Relaxed crystal structures

Sc2Pt5In4 (P-3m1), relaxed in r2SCAN:
{"group": "P-3m1", "cell": {"a": 4.61, "c": 11.201}, "sites": [["In", "2d", "1/3", "2/3", 0.0736], ["Pt", "2d", "2/3", "1/3", 0.1673], ["Sc", "2c", 0, 0, 0.2447], ["Pt", "2d", "1/3", "2/3", 0.3198], ["In", "2d", "2/3", "1/3", 0.4167], ["Pt", "1b", 0, 0, 0.5]]}

Sc2Pt5In4 (P4/mmm), relaxed in r2SCAN:
{"group": "P4/mmm", "cell": {"a": 4.692, "c": 9.443}, "sites": [["Sc", "2f", 0, 0.5, 0], ["Pt", "2g", 0, 0, 0.159], ["Pt", "2h", 0.5, 0.5, 0.1626], ["In", "4i", 0, 0.5, 0.3372], ["Pt", "1b", 0, 0, 0.5]]}

Sc2Pt5In4 (P3m1), relaxed in r2SCAN:
{"group": "P3m1", "cell": {"a": 4.611, "c": 11.199}, "sites": [["In", "1b", "1/3", "2/3", 0.076], ["Pt", "1c", "2/3", "1/3", 0.1651], ["Sc", "1a", 0, 0, 0.2445], ["Pt", "1b", "1/3", "2/3", 0.3245], ["In", "1c", "2/3", "1/3", 0.4165], ["Pt", "1a", 0, 0, 0.4954], ["Sc", "1b", "1/3", "2/3", 0.5808], ["Pt", "1c", "2/3", "1/3", 0.6702], ["In", "1a", 0, 0, 0.7505], ["Pt", "1b", "1/3", "2/3", 0.834], ["In", "1c", "2/3", "1/3", 0.9222]]}

Pt5In4Al2 (P3m1), relaxed in r2SCAN:
{"group": "P3m1", "cell": {"a": 4.418, "c": 11.526}, "sites": [["In", "1b", "1/3", "2/3", 0.076], ["Pt", "1c", "2/3", "1/3", 0.1745], ["Al", "1a", 0, 0, 0.2567], ["Pt", "1b", "1/3", "2/3", 0.3126], ["In", "1c", "2/3", "1/3", 0.4181], ["Pt", "1a", 0, 0, 0.5231], ["Al", "1b", "1/3", "2/3", 0.5847], ["Pt", "1c", "2/3", "1/3", 0.6591], ["In", "1a", 0, 0, 0.761], ["Pt", "1b", "1/3", "2/3", 0.836], ["In", "1c", "2/3", "1/3", 0.9325]]}

Sc2Pt5In4 (P3m1), relaxed in r2SCAN:
{"group": "P3m1", "cell": {"a": 4.608, "c": 22.43}, "sites": [["In", "1b", "1/3", "2/3", 0.038], ["Pt", "1c", "2/3", "1/3", 0.0826], ["Sc", "1a", 0, 0, 0.1215], ["Pt", "1b", "1/3", "2/3", 0.163], ["In", "1c", "2/3", "1/3", 0.2076], ["Pt", "1a", 0, 0, 0.2456], ["Sc", "1b", "1/3", "2/3", 0.2908], ["Pt", "1c", "2/3", "1/3", 0.3344], ["In", "1a", 0, 0, 0.3744], ["Pt", "1b", "1/3", "2/3", 0.4177], ["Sc", "1c", "2/3", "1/3", 0.46], ["Pt", "1a", 0, 0, 0.5013], ["In", "1b", "1/3", "2/3", 0.5443], ["Pt", "1c", "2/3", "1/3", 0.5887], ["Sc", "1a", 0, 0, 0.6283], ["Pt", "1b", "1/3", "2/3", 0.6694], ["In", "1c", "2/3", "1/3", 0.7145], ["Pt", "1a", 0, 0, 0.7554], ["In", "1b", "1/3", "2/3", 0.7971], ["In", "1a", 0, 0, 0.8796], ["Pt", "1b", "1/3", "2/3", 0.9177], ["In", "1c", "2/3", "1/3", 0.9589]]}
